Relaxed structures from a DFT study of gaseous MgCl(OEt); name: chloro(ethoxo)magnesium

They can include metastable forms and fragments. An ion may have rearranged or come apart. Learned potentials proposed many of the starting structures.

The neutral form of MgCl(OEt) (2 C, 1 Cl, 5 H, 1 Mg and 1 O atoms, singlet), relaxed in ωB97X-D3(BJ):
10
pbc="F F F"
Mg -0.363 0.259 -2.495
Cl -0.154 0.255 -4.66
C 0.71 -0.355 1.206
C -0.579 0.224 0.638
O -0.557 0.271 -0.751
H 0.864 -1.374 0.839
H 1.567 0.253 0.904
H 0.675 -0.385 2.299
H -1.431 -0.383 0.976
H -0.732 1.235 1.043

The cation of MgCl(OEt) (2 C, 1 Cl, 5 H, 1 Mg and 1 O atoms, charge +1, doublet), relaxed in ωB97X-D3(BJ):
10
pbc="F F F"
Mg -0.407 0.267 -2.461
Cl 0.324 0.069 -4.446
C 0.744 -0.327 1.04
C -0.622 0.205 0.702
O -0.931 0.386 -0.593
H 0.897 -1.314 0.597
H 1.523 0.352 0.684
H 0.847 -0.422 2.122
H -1.478 -0.381 1.137
H -0.898 1.164 1.218

The anion of MgCl(OEt) (2 C, 1 Cl, 5 H, 1 Mg and 1 O atoms, charge -1, doublet), relaxed in ωB97X-D3(BJ):
10
pbc="F F F"
Mg -1.961 -0.922 -1.571
Cl -2.473 1.237 -2.244
C 1.309 0.028 0.328
C -0.185 -0.074 0.647
O -0.809 -1.052 -0.103
H 1.792 -0.94 0.489
H 1.448 0.306 -0.722
H 1.804 0.78 0.956
H -0.288 -0.287 1.729
H -0.636 0.924 0.49
